Relaxed point defects in Ag2CdSiSe2S2 (C2)

Each is one defect in a periodic cell, named by the atoms that it adds and removes. Nearby atoms may have rearranged, and its site needn't be the most stable one. Unless it was free, the lattice is the bulk crystal's, which may come from another functional.

One S vacancy (Ag12Cd6S11Se12Si6, charge +2), loosely relaxed in r2SCAN+rVV10:
47
Lattice="4.0226 -8.4564 5.1818 4.0226 8.4564 5.1818 -4.9163 0 10.1957" pbc="T T T"
Ag 1.633 -3.078 3.617
Se -0.385 -1.235 4.161
Ag 1.83 3.275 4.268
Cd 3.97 0.174 5.201
Cd 3.968 5.744 5.278
Se 1.84 -4.067 6.044
Se 1.922 1.554 6.14
Ag -0.044 -0.304 6.607
S 4.428 -1.648 7.001
S -1.979 1.219 7.09
S 4.478 4.039 7.082
Si 2.742 -2.729 7.685
Si 2.792 2.928 7.772
S 1.193 4.214 8.345
S 1.14 -1.535 8.393
Ag -0.865 2.865 8.528
Ag 5.458 -0.132 8.609
Ag -1.038 -2.706 8.88
Se 3.473 -4.249 9.249
Se 3.629 1.596 9.417
Se -3.032 -1.109 9.513
Cd 1.579 0.168 10.312
Cd 1.611 5.689 10.444
Cd 1.515 -5.529 10.465
Se -0.331 1.888 11.03
Se -0.455 -3.955 11.144
Se 5.878 -1.168 11.115
Ag -1.707 -0.173 11.483
Ag 4.035 -3.202 11.564
Ag 3.964 2.537 11.78
S 2.112 -1.556 12.163
S 2.153 4.13 12.369
Si 0.404 -2.643 12.819
Si 0.322 -8.32 12.894
Si 0.421 2.999 12.886
Si 6.263 -0.299 13.103
S -1.208 4.289 13.359
S -1.316 -1.531 13.466
S 5.092 1.311 13.592
Ag 2.968 -0.064 13.941
Se 1.175 -4 14.483
Se 1.09 1.663 14.616
Cd -1.129 -5.091 14.888
Se 3.649 -1.14 16.31
Ag 1.672 -2.853 16.773
Ag 1.703 2.728 17.015
S 2.632 1.219 18.756

One S vacancy (Ag12Cd6S11Se12Si6, charge -2), loosely relaxed in r2SCAN+rVV10:
47
Lattice="4.0226 -8.4564 5.1818 4.0226 8.4564 5.1818 -4.9163 0 10.1957" pbc="T T T"
Ag 1.12 0.662 1.453
Si -0.964 -0.065 2.516
Ag 1.394 2.958 2.871
Ag 1.599 -2.765 3.692
Se -0.564 -1.396 4.401
Se 2.044 1.798 5.828
Se 2.102 -4.02 5.974
Ag 0.266 -0.037 6.501
S -1.982 1.223 7.036
S 4.396 -1.47 7.122
S 4.532 4.091 7.189
Si 2.74 -2.702 7.71
Si 2.822 2.914 7.685
S 1.039 -1.569 8.341
S 1.098 3.984 8.375
Ag -1.165 -2.845 8.924
Ag 5.657 -0.153 8.911
Ag -0.997 2.579 8.878
Se 3.59 -4.037 9.394
Se 3.588 1.578 9.384
Se -2.908 -0.954 9.61
Cd 1.606 -5.633 10.203
Cd 1.477 0.211 10.201
Cd 1.456 5.611 10.395
Se -0.335 -4.046 11.119
Se 5.981 -1.368 11.232
Se -0.533 1.558 11.262
Ag 3.99 -3.046 11.836
Ag 4.222 2.643 11.768
S 2.076 -1.418 12.094
S 2.115 4.004 12.308
Si 0.405 -2.576 12.748
Si 0.32 -8.29 12.922
Si 0.393 2.881 12.889
S -1.329 -1.421 13.172
S 5.305 1.151 13.463
S -1.218 4.093 13.554
Ag 3.248 -0.213 13.991
Se 1.325 -3.786 14.416
Se 1.184 1.523 14.571
Cd -0.968 0.072 15.251
Cd -0.829 5.763 15.452
Cd -0.432 -5.423 15.718
Se 3.526 -1.232 16.462
Ag 1.671 2.681 16.896
Ag 1.485 -2.991 17.018
S 2.736 1.389 18.744

One S vacancy (Ag12Cd6S11Se12Si6, charge +1, atomic moments summing to 0.6 μB), loosely relaxed in r2SCAN+rVV10:
47
Lattice="4.0226 -8.4564 5.1818 4.0226 8.4564 5.1818 -4.9163 0 10.1957" pbc="T T T"
Ag 1.56 -3.057 3.632
Se -0.418 -1.232 4.132
Ag 1.743 3.266 4.295
Cd 3.942 0.149 5.193
Cd 3.901 5.751 5.332
Se 1.826 -4.06 6.056
Se 1.9 1.51 6.148
Ag -0.149 -0.423 6.565
S 4.443 -1.685 6.967
S -1.972 1.229 7.128
S 4.484 4.002 7.07
Si 2.746 -2.732 7.689
Si 2.778 2.908 7.754
S 1.194 4.201 8.328
S 1.159 -1.495 8.37
Ag 5.451 -0.137 8.551
Ag -0.892 2.907 8.553
Ag -1.014 -2.635 8.91
Se 3.423 -4.179 9.33
Se 3.64 1.599 9.408
Se -3.065 -1.119 9.528
Cd 1.613 0.151 10.327
Cd 1.44 -5.605 10.436
Cd 1.713 5.679 10.448
Se -0.296 1.891 11.026
Se 5.999 -1.002 11.053
Se -0.456 -3.951 11.157
Ag 4.277 -3.001 11.49
Ag -1.686 -0.168 11.453
Ag 3.882 2.512 11.792
S 2.115 -1.547 12.189
S 2.135 4.147 12.434
Si 0.403 -2.631 12.827
Si 0.323 -8.308 12.915
Si 0.426 2.974 12.912
Si 5.762 -0.594 13.298
S -1.345 -1.539 13.443
S -1.218 4.224 13.43
S 5.367 1.498 13.455
Ag 3.245 -0.011 13.87
Se 1.153 -3.971 14.519
Se 1.124 1.537 14.558
Cd -1.154 -5.081 14.893
Se 3.684 -1.139 16.332
Ag 1.744 -2.853 16.84
Ag 1.688 2.677 16.894
S 2.627 1.256 18.719

One S vacancy (Ag12Cd6S11Se12Si6, charge -1, atomic moments summing to 0.6 μB), relaxed in r2SCAN+rVV10:
47
Lattice="4.0226 -8.4564 5.1818 4.0226 8.4564 5.1818 -4.9163 0 10.1957" pbc="T T T"
Si -1.016 0.038 2.512
Ag 1.362 2.865 2.897
Ag 1.614 -2.814 3.663
Se -0.48 -1.305 4.334
Se 2.035 1.796 5.842
Se 2.105 -4.035 5.977
Ag 0.274 -0.046 6.532
S 4.429 -1.475 7.12
S -1.953 1.223 7.057
S 4.528 4.079 7.182
Si 2.773 -2.697 7.708
Si 2.808 2.919 7.693
S 1.059 -1.595 8.345
S 1.113 4.046 8.367
Ag -1.123 -2.89 8.912
Ag 5.618 -0.096 8.905
Ag -0.902 2.581 8.867
Se 3.619 -4.061 9.37
Se 3.53 1.57 9.405
Se -2.892 -1 9.599
Cd 1.619 -5.608 10.259
Cd 1.455 0.146 10.257
Cd 1.508 5.705 10.344
Se -0.344 -4.054 11.144
Se 6.03 -1.294 11.23
Se -0.575 1.543 11.266
Ag -3.757 0.582 11.63
Ag 4.045 -3.038 11.769
Ag 4.157 2.68 11.756
S 2.086 -1.489 12.159
S 2.056 4.054 12.265
Si 0.385 -2.62 12.806
Si 0.349 -8.292 12.931
Si 0.359 2.898 12.868
S -1.319 -1.428 13.218
S 5.287 1.22 13.467
S -1.29 4.077 13.528
Ag 3.221 -0.169 13.988
Se 1.276 -3.895 14.477
Se 1.177 1.563 14.556
Cd -0.952 0.096 15.275
Cd -0.837 5.732 15.436
Cd -0.564 -5.472 15.662
Se 3.553 -1.197 16.449
Ag 1.668 2.67 16.908
Ag 1.525 -2.983 16.986
S 2.75 1.383 18.758

One Se vacancy (Ag12Cd6S12Se11Si6, charge +2), loosely relaxed in r2SCAN+rVV10:
47
Lattice="4.0226 -8.4564 5.1818 4.0226 8.4564 5.1818 -4.9163 0 10.1957" pbc="T T T"
S 0.354 1.533 2.004
Ag 1.564 -2.929 3.472
Ag 1.893 2.309 3.728
Se -0.408 -1.186 4.184
Cd 3.982 5.759 5.237
Se 1.876 -3.984 5.937
Se 1.987 1.503 6.142
Ag 0.116 -0.451 6.631
S 4.483 -1.602 7.016
S 4.505 4.017 7.031
S -1.909 1.078 7.126
Si 2.535 -2.265 7.15
Si 2.801 -8.246 7.741
Si 2.836 2.922 7.739
Si -3.686 0.057 7.756
S 1.132 3.99 8.428
S 1.179 -1.623 8.559
Ag -1.083 -2.789 8.652
Ag 5.522 -0.099 8.696
Ag -0.954 2.614 8.801
Se 3.687 1.644 9.44
Se -2.94 -1.161 9.528
Cd 1.522 5.842 10.229
Cd 1.635 0.309 10.355
Cd 1.053 -5.926 10.583
Se -0.486 -3.908 11.033
Se 6.049 -1.059 11.166
Se -0.469 1.63 11.184
Ag 3.954 2.666 11.829
Ag -2.545 0.065 11.89
S 2.07 -1.618 12.039
S 1.984 4.162 12.147
Ag 4.31 -2.561 12.378
Si 0.367 -2.677 12.781
Si 0.331 3.011 12.825
S -1.295 -1.51 13.423
S 5.105 1.33 13.543
S -1.378 4.12 13.475
Ag 3.072 -0.197 13.805
Se 1.151 -4.025 14.447
Se 1.215 1.665 14.471
Cd -0.905 -5.405 15.311
Cd -0.827 0.241 15.288
Se 3.545 -1.124 16.323
Ag 1.733 -3.007 16.781
Ag 1.732 2.655 16.847
S 2.704 1.289 18.665

One Se vacancy (Ag12Cd6S12Se11Si6, charge -2), relaxed in r2SCAN+rVV10:
47
Lattice="4.0226 -8.4564 5.1818 4.0226 8.4564 5.1818 -4.9163 0 10.1957" pbc="T T T"
S 0.418 1.494 2.101
Ag 1.58 -2.789 3.537
Se -0.421 -1.135 4.24
Ag 0.796 3.144 4.163
Cd 3.945 -5.464 5.169
Cd 3.871 5.664 5.196
Se 1.913 -3.94 5.871
Se 2.153 1.622 6.011
Ag -0.015 0.124 6.563
S 4.415 -1.672 7.138
S -2.146 1.325 7.059
S 4.551 4.049 7.112
Si 2.761 -8.232 7.77
Si 2.865 2.902 7.771
Si 2.697 -2.898 7.878
S 1.025 -1.454 8.191
S 1.225 4.131 8.347
Ag -0.886 2.756 8.705
Ag -0.981 -2.831 8.832
Ag 5.494 -0.244 8.836
Se -3.046 -1.243 9.432
Se 3.595 1.577 9.488
Cd 2.23 -5.118 10.168
Cd 1.554 -0.004 10.223
Cd 1.628 5.764 10.319
Se -0.202 -4.096 11.036
Se -0.41 1.611 11.092
Ag 4.076 -3.475 11.329
Se 5.966 -1.182 11.298
Ag -2.524 0.056 11.694
Ag 4.11 2.74 11.833
S 2.216 -1.677 12.128
S 1.959 4.099 12.291
Si 0.442 -2.728 12.743
Si 0.297 -8.355 12.864
Si 0.276 2.911 12.857
S -1.211 -1.486 13.289
S -1.5 3.938 13.494
S 5.172 1.398 13.668
Ag 3.114 -0.079 13.826
Se 1.124 -3.998 14.534
Se 1.122 1.579 14.524
Cd -0.82 -0.022 15.438
Se 3.576 -1.201 16.287
Ag 1.786 2.742 16.823
Ag 1.639 -2.941 16.969
S 2.61 1.239 18.665

One Se vacancy (Ag12Cd6S12Se11Si6, charge +1, atomic moments summing to 0.6 μB), loosely relaxed in r2SCAN+rVV10:
47
Lattice="4.0226 -8.4564 5.1818 4.0226 8.4564 5.1818 -4.9163 0 10.1957" pbc="T T T"
S 0.37 1.479 1.983
Ag 1.607 -3.079 3.682
Ag 1.877 2.281 3.717
Se -0.399 -1.202 4.181
Cd 3.941 5.766 5.224
Se 1.958 -4.079 6.074
Se 2.003 1.527 6.148
Ag 0.134 -0.479 6.698
Si 2.418 -1.962 6.82
S 4.521 -1.586 7.024
S -1.906 1.066 7.115
S 4.489 4.089 7.067
Si 2.804 -8.276 7.738
Si 2.83 2.954 7.737
Si -3.686 0.051 7.753
S 1.117 4.032 8.409
Ag -1.027 -2.742 8.594
S 1.266 -1.745 8.618
Ag 5.508 -0.005 8.631
Ag -0.937 2.613 8.784
Se 3.64 1.669 9.448
Se -2.95 -1.189 9.514
Cd 1.568 0.243 10.207
Cd 1.549 5.84 10.238
Cd 1.068 -5.924 10.567
Se -0.479 -3.912 11.028
Se 6.021 -1.028 11.131
Se -0.462 1.623 11.176
Ag 3.965 2.678 11.836
Ag -2.515 0.033 11.877
S 2.041 -1.558 12.075
S 1.978 4.157 12.159
Ag 4.273 -2.534 12.339
Si 0.368 -2.678 12.783
Si 0.331 2.997 12.825
S -1.314 -1.547 13.425
S 5.108 1.303 13.546
S -1.385 4.097 13.475
Ag 3.064 -0.197 13.877
Se 1.183 -4.023 14.437
Se 1.202 1.676 14.49
Cd -0.893 -5.375 15.321
Cd -0.779 0.173 15.346
Se 3.549 -1.17 16.348
Ag 1.661 -3.019 16.819
Ag 1.691 2.711 16.874
S 2.729 1.31 18.659

One Se vacancy (Ag12Cd6S12Se11Si6, charge -1, atomic moments summing to 0.6 μB), relaxed in r2SCAN+rVV10:
47
Lattice="4.0226 -8.4564 5.1818 4.0226 8.4564 5.1818 -4.9163 0 10.1957" pbc="T T T"
S 0.422 1.52 2.176
Ag 1.559 -2.778 3.532
Se -0.42 -1.14 4.276
Cd 3.975 0.19 5.167
Cd 3.93 5.666 5.177
Se 2.035 -3.939 5.887
Se 1.987 1.813 5.861
Ag 0.362 -0.142 6.636
S 4.515 -1.489 7.067
S 4.533 4.057 7.117
S -1.896 1.087 7.153
Si 2.975 -2.853 7.737
Si -3.643 0.037 7.72
Si 2.8 2.939 7.688
Si 2.786 -8.262 7.77
S 1.172 4.212 8.233
S 1.246 -1.686 8.377
Ag -0.914 2.849 8.671
Ag -0.945 -2.909 8.829
Ag 4.035 -4.815 8.894
Ag 5.555 -0.199 8.932
Se 3.577 1.629 9.41
Se -2.959 -1.256 9.496
Cd 1.622 0.037 10.272
Cd 1.597 5.76 10.262
Cd 1.855 -5.522 10.497
Se -0.36 -4.094 11.142
Se -0.355 1.658 11.05
Se 6 -1.213 11.321
Ag 3.728 -3.624 11.356
Ag -2.468 0.162 11.707
Ag 4.177 2.747 11.795
S 2.177 -1.689 12.153
S 2.039 4.116 12.218
Si 0.392 -2.706 12.798
Si 0.338 2.961 12.823
S -1.247 -1.449 13.332
S -1.431 3.933 13.493
S 5.142 1.338 13.627
Ag 3.108 -0.146 13.867
Se 1.158 1.591 14.481
Se 1.125 -3.971 14.576
Cd -0.891 -5.538 15.365
Se 3.603 -1.208 16.326
Ag 1.672 2.643 16.855
Ag 1.652 -2.939 17.028
S 2.717 1.225 18.651

One Ag vacancy (Ag11Cd6S12Se12Si6, charge -1), relaxed in r2SCAN+rVV10:
47
Lattice="4.0226 -8.4564 5.1818 4.0226 8.4564 5.1818 -4.9163 0 10.1957" pbc="T T T"
S 0.56 1.141 1.877
Ag 1.598 -2.851 3.628
Ag 1.522 2.676 3.559
Se -0.45 -1.192 4.24
Cd 4.056 -5.585 5.237
Se 2.031 -3.994 5.993
Se 2.03 1.641 5.982
Ag 0.083 -0.117 6.609
S -1.991 1.293 7.022
S 4.455 -1.506 7.072
S 4.455 4.132 7.129
Si 2.835 -8.305 7.7
Si 2.789 -2.677 7.712
Si 2.79 2.94 7.712
S 1.091 -1.567 8.368
S 1.078 4.045 8.357
Ag -1.152 -2.802 8.831
Ag 5.528 -0.12 8.86
Ag -0.929 2.565 8.914
Se 3.616 -4.007 9.39
Se 3.53 1.602 9.427
Se -2.874 -0.942 9.523
Cd 1.6 -5.509 10.264
Cd 1.463 0.149 10.312
Cd 1.566 5.753 10.254
Se -0.403 -4.005 11.098
Se 6.032 -1.206 11.217
Se -0.578 1.529 11.282
Ag 4.085 -2.97 11.784
Ag 4.091 2.719 11.764
S 2.04 -1.56 12.204
S 2.017 4.112 12.217
Si 0.317 -2.67 12.834
Si 0.324 2.949 12.817
Si 0.36 -8.332 12.856
S -1.35 -1.442 13.221
S 5.153 1.284 13.515
S -1.32 4.144 13.488
Ag 3.064 -0.104 13.948
Se 1.117 -4.033 14.513
Se 1.131 1.658 14.547
Cd -0.917 0.082 15.237
Cd -0.799 5.853 15.374
Se 3.589 -1.194 16.328
Ag 1.599 -2.948 16.887
Ag 1.626 2.769 16.89
S 2.671 1.29 18.595

One Cd vacancy (Ag12Cd5S12Se12Si6, charge -2), relaxed in r2SCAN+rVV10:
47
Lattice="4.0226 -8.4564 5.1818 4.0226 8.4564 5.1818 -4.9163 0 10.1957" pbc="T T T"
S 0.324 1.361 1.794
Ag 1.462 2.655 3.556
Ag 1.578 -3.003 3.799
Se -0.43 -1.231 4.234
Se 2.295 -4.093 6.035
Se 2.038 1.666 5.998
Ag 0.09 -0.124 6.573
S -1.987 1.251 7.005
S 4.505 4.12 7.125
S 4.485 -1.478 7.183
Si 2.836 -8.307 7.724
Si 2.787 -2.696 7.698
Si 2.825 2.952 7.731
S 1.123 -1.512 8.362
S 1.112 4.061 8.361
Ag -0.951 -2.936 8.739
Ag 5.669 -0.018 8.83
Ag -1.122 2.874 8.755
Se -2.878 -1.187 9.34
Se 3.587 -3.982 9.453
Se 3.605 1.664 9.458
Cd 1.571 -5.513 10.27
Cd 1.569 0.171 10.276
Cd 1.57 5.751 10.275
Se -0.441 -3.984 11.097
Se -0.469 1.66 11.098
Se 6.023 -1.2 11.224
Ag -2.543 -0.019 11.745
Ag 4.071 -2.941 11.818
Ag 4.26 2.871 11.802
S 2.01 -1.507 12.199
S 2.026 4.061 12.19
Si 0.305 -8.304 12.833
Si 0.314 2.951 12.819
Si 0.35 -2.697 12.854
S -1.351 -1.484 13.376
S -1.367 4.119 13.425
S 5.12 1.242 13.546
Ag 3.037 -0.125 14
Se 0.85 -4.089 14.519
Se 1.102 1.673 14.56
Cd -0.887 0.079 15.373
Cd -0.885 5.787 15.371
Se 3.571 -1.235 16.331
Ag 1.546 -2.998 16.759
Ag 1.677 2.656 17.001
S 2.807 1.356 18.758

One Cd vacancy (Ag12Cd5S12Se12Si6, charge -1, atomic moments summing to 0.7 μB), relaxed in r2SCAN+rVV10:
47
Lattice="4.0226 -8.4564 5.1818 4.0226 8.4564 5.1818 -4.9163 0 10.1957" pbc="T T T"
S 0.271 1.403 1.748
Ag 1.465 2.628 3.519
Ag 1.57 -2.988 3.805
Se -0.426 -1.193 4.226
Se 2.356 -4.095 6.004
Se 2.044 1.665 5.979
Ag 0.074 -0.096 6.589
S -1.967 1.271 7.058
S 4.503 4.111 7.142
S 4.506 -1.474 7.196
Si 2.808 -8.322 7.678
Si 2.821 -2.721 7.708
Si 2.816 2.939 7.727
S 1.138 -1.54 8.318
S 1.107 4.055 8.364
Ag -0.942 -2.913 8.722
Ag 5.716 0.039 8.776
Ag -1.161 2.916 8.807
Se -2.867 -1.181 9.409
Se 3.593 -4.018 9.462
Se 3.598 1.644 9.452
Cd 1.574 -5.571 10.258
Cd 1.574 0.121 10.263
Cd 1.58 5.755 10.271
Se -0.437 -4.023 11.081
Se -0.453 1.63 11.107
Se 6.019 -1.212 11.176
Ag 4.047 -2.925 11.843
Ag -2.604 0.062 11.827
Ag 4.295 2.924 11.771
S 2.002 -1.527 12.229
S 2.033 4.062 12.188
Si 0.326 -2.722 12.827
Si 0.329 2.94 12.819
Si 0.327 -8.307 12.887
S -1.367 -1.494 13.35
S -1.37 4.108 13.386
S 5.097 1.24 13.5
Ag 3.035 -0.123 14.007
Se 0.776 -4.1 14.541
Se 1.099 1.678 14.579
Cd -0.886 0.069 15.365
Cd -0.886 5.745 15.359
Se 3.592 -1.211 16.357
Ag 1.539 -2.968 16.74
Ag 1.669 2.642 17.044
S 2.852 1.395 18.811

One Si vacancy (Ag12Cd6S12Se12Si5, charge -4), loosely relaxed in r2SCAN+rVV10:
47
Lattice="4.0226 -8.4564 5.1818 4.0226 8.4564 5.1818 -4.9163 0 10.1957" pbc="T T T"
S 0.517 1.244 1.991
Ag 1.672 2.59 3.605
Ag 1.221 -2.88 3.928
Se -0.458 -0.971 4.164
Cd 3.74 0.166 5.05
Cd 3.821 5.928 5.216
Se 2.041 -4.125 6.062
Se 1.85 1.665 6.119
Ag 0.051 -0.57 6.569
S 4.373 -1.528 6.982
S -1.974 1.25 7.025
S 4.464 4.158 7.086
Si 2.794 -2.774 7.728
Si 2.799 2.999 7.73
S 1.131 4.162 8.365
S 1.214 -1.533 8.483
Ag -0.958 2.76 8.712
Ag -0.974 -2.799 8.771
Ag 5.52 -0.568 8.91
Se 3.547 -4.128 9.392
Se -2.94 -1.142 9.383
Se 3.744 1.681 9.355
Cd 1.422 -5.697 10.106
Cd 1.77 5.936 10.228
Cd 1.853 0.168 10.403
Se -0.418 -4.004 11.109
Se -0.269 1.652 11.068
Se 6.064 -0.979 11.305
Ag 4.376 -2.881 11.517
Ag -2.315 0.082 11.79
Ag 3.905 2.605 11.886
S 1.986 4.183 12.216
S 2.082 -1.619 12.253
Si 0.337 -8.309 12.826
Si 0.339 -2.694 12.824
Si 0.332 3.008 12.823
S -1.403 -1.617 13.393
S -1.329 4.175 13.428
S 5.073 1.234 13.466
Ag 2.975 0.089 13.854
Se 1.094 -3.998 14.544
Se 0.941 1.66 14.584
Cd -0.748 -5.692 15.543
Se 3.619 -1.139 16.266
Ag 1.644 -2.79 16.881
Ag 1.633 2.752 16.944
S 2.644 1.245 18.631

One Si vacancy (Ag12Cd6S12Se12Si5, charge -3, atomic moments summing to 0.7 μB), loosely relaxed in r2SCAN+rVV10:
47
Lattice="4.0226 -8.4564 5.1818 4.0226 8.4564 5.1818 -4.9163 0 10.1957" pbc="T T T"
S 0.463 1.238 2.002
Ag 1.64 2.578 3.612
Ag 1.343 -2.89 3.811
Se -0.454 -1.063 4.13
Cd 3.782 0.157 5.087
Cd 3.855 5.886 5.149
Cd 4.059 -5.681 5.343
Se 1.959 -4.079 6.068
Se 1.865 1.662 6.114
Ag 0.032 -0.509 6.513
S 4.388 -1.534 6.992
S -1.97 1.255 7.028
S 4.46 4.136 7.077
Si 2.781 -2.74 7.733
Si 2.795 2.983 7.751
S 1.172 -1.516 8.444
S 1.125 4.159 8.369
Ag -0.961 2.781 8.711
Ag -0.985 -2.833 8.774
Ag 5.496 -0.554 8.948
Se 3.566 -4.074 9.395
Se -2.927 -1.141 9.373
Se 3.722 1.674 9.401
Cd 1.478 -5.664 10.131
Cd 1.715 5.917 10.262
Cd 1.806 0.13 10.382
Se -0.402 -4.01 11.106
Se -0.309 1.631 11.061
Se 6.123 -1.033 11.308
Ag 4.321 -2.841 11.588
Ag -2.365 0.11 11.798
Ag 3.929 2.58 11.969
S 1.985 4.153 12.207
S 2.088 -1.588 12.304
Si 0.337 -8.303 12.826
Si 0.351 -2.707 12.831
Si 0.322 2.978 12.812
S -1.379 -1.594 13.385
S -1.353 4.141 13.4
S 5.237 1.231 13.471
Ag 3.073 0.213 13.834
Se 1.05 -4.034 14.563
Se 0.963 1.659 14.58
Se 3.604 -1.103 16.236
Ag 1.668 -2.796 16.847
Ag 1.636 2.76 16.958
S 2.633 1.232 18.633

One interstitial S atom (Ag12Cd6S13Se12Si6, charge -2), loosely relaxed in r2SCAN+rVV10:
49
Lattice="4.0226 -8.4564 5.1818 4.0226 8.4564 5.1818 -4.9163 0 10.1957" pbc="T T T"
S 0.28 1.408 1.925
Ag 1.52 2.616 3.727
Ag 1.423 -2.916 3.791
Se -0.527 -1.155 4.326
Cd 3.835 -5.334 5.127
Se 2.224 1.423 5.974
Se 1.813 -4.016 6.141
Ag -0.048 0.064 6.687
S 4.534 -1.659 6.909
S -2.016 1.594 7.1
S 4.672 4.105 7.095
Si 3.02 2.857 7.58
Si 2.835 -2.68 7.678
Si 2.726 -8.311 7.784
S 1.268 -1.394 8.31
S 1.327 3.873 8.255
Ag -0.928 -2.55 8.509
Ag 5.699 -0.451 8.773
Ag -0.589 2.22 9.031
Se 3.9 1.572 9.304
Se 3.604 -3.983 9.403
Se -2.865 -0.972 9.351
Cd 1.485 -5.386 10.2
Cd 1.963 0.09 10.295
Cd 1.467 5.662 10.263
S -0.732 4.275 10.708
Se -0.586 -3.865 10.811
Se 6.02 -1.252 11.291
Se -0.154 1.153 11.366
Ag -2.591 0.081 11.754
Ag 3.975 2.414 11.774
Ag 4.075 -3.125 11.917
S 2.027 -1.693 12.172
S 2.206 4.115 12.231
Si 0.219 3.249 12.357
Si 0.156 -2.707 12.637
Si 0.34 -8.073 12.856
S -1.502 -1.521 13.317
S 5.037 1.2 13.63
S -1.23 3.943 13.843
Ag 2.852 -0.285 14.058
Se 0.847 -3.995 14.284
Se 1.242 1.728 14.391
Cd -0.606 0.101 15.134
Cd -0.761 5.883 15.431
Se 3.645 -1.012 16.451
Ag 1.779 2.599 16.728
Ag 1.765 -2.818 17.478
S 2.589 1.35 18.7

One interstitial S atom (Ag12Cd6S13Se12Si6, charge -1, atomic moments summing to 0.7 μB), loosely relaxed in r2SCAN+rVV10:
49
Lattice="4.0226 -8.4564 5.1818 4.0226 8.4564 5.1818 -4.9163 0 10.1957" pbc="T T T"
S 0.345 1.365 1.92
Ag 1.487 -2.926 3.746
Ag 1.542 2.579 3.727
Se -0.482 -1.202 4.26
Cd 3.891 -5.42 5.137
Cd 4.137 5.851 5.337
Se 2.137 1.45 6.025
Se 1.886 -4.025 6.091
Ag -0.041 -0.09 6.609
S 4.537 -1.632 6.943
S -1.963 1.467 7.102
S 4.639 4.051 7.134
Si 2.949 2.858 7.641
Si 2.847 -2.701 7.677
Si 2.756 -8.323 7.757
S 1.252 -1.446 8.296
S 1.27 3.936 8.282
Ag -0.915 -2.615 8.595
Ag 5.657 -0.34 8.758
Ag -1.027 2.67 9.044
Se -2.899 -1.053 9.336
Se 3.64 -4.005 9.385
Se 3.811 1.565 9.354
Cd 1.571 -5.439 10.233
Cd 1.872 0.054 10.278
Cd 1.566 5.644 10.312
Se -0.525 -3.956 10.864
S -0.678 4.305 10.875
Se 6.019 -1.21 11.245
Se -0.253 1.275 11.182
Ag -2.54 0.011 11.736
Ag 4.126 -3.088 11.84
Ag 4.05 2.479 11.784
S 2.04 -1.69 12.154
S 2.221 4.084 12.289
Si 0.258 3.176 12.526
Si 0.211 -2.731 12.635
Si 0.347 -8.151 12.842
S -1.434 -1.54 13.309
S 5.094 1.219 13.621
Ag 2.916 -0.159 13.907
S -1.291 4.002 13.854
Se 1.13 1.682 14.344
Se 0.881 -3.931 14.388
Cd -0.735 0.099 15.195
Se 3.664 -0.979 16.322
Ag 1.714 2.595 16.684
Ag 1.844 -2.695 17.443
S 2.624 1.349 18.636

One interstitial Se atom (Ag12Cd6S12Se13Si6, charge -2), loosely relaxed in r2SCAN+rVV10:
49
Lattice="4.0226 -8.4564 5.1818 4.0226 8.4564 5.1818 -4.9163 0 10.1957" pbc="T T T"
S 0.256 1.423 1.966
Ag 1.487 2.723 3.731
Ag 1.4 -2.882 3.839
Se -0.593 -1.161 4.348
Cd 3.815 -5.362 5.138
Se 2.222 1.438 5.956
Se 1.797 -4.039 6.147
Ag -0.081 0.14 6.652
S 4.526 -1.686 6.886
S -2.071 1.621 7.103
S 4.633 4.145 7.132
Si 3.006 2.856 7.585
Si 2.815 -2.683 7.663
Si 2.692 -8.296 7.812
S 1.242 -1.381 8.243
S 1.282 3.813 8.281
Ag -0.944 -2.539 8.486
Ag 5.646 -0.462 8.774
Ag -0.596 2.052 9.059
Se -2.891 -0.964 9.331
Se 3.9 1.582 9.31
Se 3.565 -3.928 9.441
Cd 1.446 -5.346 10.205
Cd 1.972 0.057 10.223
Cd 1.378 5.645 10.246
Se -0.916 4.194 10.705
Se -0.657 -3.848 10.769
Se 5.976 -1.23 11.315
Se -0.097 1.078 11.415
Ag -2.602 0.153 11.693
Ag 3.943 2.427 11.794
Ag 4.049 -3.105 12.024
S 1.982 -1.701 12.134
S 2.171 4.125 12.215
Si 0.24 3.169 12.459
Si 0.082 -2.678 12.589
Si 0.298 -8.07 12.842
S -1.566 -1.485 13.284
S 5.003 1.218 13.655
S -1.191 3.93 13.945
Ag 2.855 -0.341 14.033
Se 0.751 -3.992 14.209
Se 1.262 1.71 14.408
Cd -0.625 0.089 15.119
Cd -0.792 5.939 15.46
Se 3.577 -1.033 16.464
Ag 1.707 2.632 16.759
Ag 1.713 -2.852 17.646
S 2.543 1.34 18.698

One interstitial Se atom (Ag12Cd6S12Se13Si6, charge -1, atomic moments summing to 0.7 μB), relaxed in r2SCAN+rVV10:
49
Lattice="4.0226 -8.4564 5.1818 4.0226 8.4564 5.1818 -4.9163 0 10.1957" pbc="T T T"
S 0.283 1.402 1.945
Ag 1.505 2.657 3.722
Ag 1.42 -2.875 3.799
Se -0.545 -1.164 4.309
Cd 3.856 -5.407 5.116
Cd 4.15 5.897 5.384
Se 2.138 1.472 6.006
Se 1.848 -4.037 6.099
Ag -0.079 0.031 6.654
S 4.52 -1.663 6.917
S -2.07 1.508 7.056
S 4.636 4.078 7.168
Si 2.953 2.866 7.631
Si 2.815 -2.701 7.662
Si 2.707 -8.305 7.784
S 1.234 -1.419 8.261
S 1.258 3.929 8.273
Ag -0.948 -2.56 8.529
Ag 5.575 -0.376 8.78
Ag -0.728 2.336 8.963
Se -2.911 -1.009 9.338
Se 3.582 -3.975 9.404
Se 3.807 1.584 9.355
Cd 1.476 -5.383 10.202
Cd 1.909 0.024 10.257
Cd 1.495 5.634 10.311
Se -0.614 -3.89 10.802
Se -0.869 4.185 10.832
Se 5.999 -1.212 11.272
Se -0.206 1.191 11.256
Ag -2.603 0.073 11.736
Ag 4.008 2.485 11.799
Ag 4.082 -3.063 11.875
S 1.99 -1.688 12.151
S 2.177 4.09 12.284
Si 0.131 -2.71 12.606
Si 0.258 3.124 12.603
Si 0.286 -8.145 12.842
S -1.509 -1.512 13.294
S 5.027 1.218 13.635
S -1.267 4.004 13.942
Ag 2.89 -0.232 13.95
Se 0.817 -3.988 14.266
Se 1.138 1.667 14.391
Cd -0.758 0.079 15.185
Se 3.595 -1.04 16.364
Ag 1.713 2.628 16.717
Ag 1.805 -2.697 17.619
S 2.551 1.319 18.649
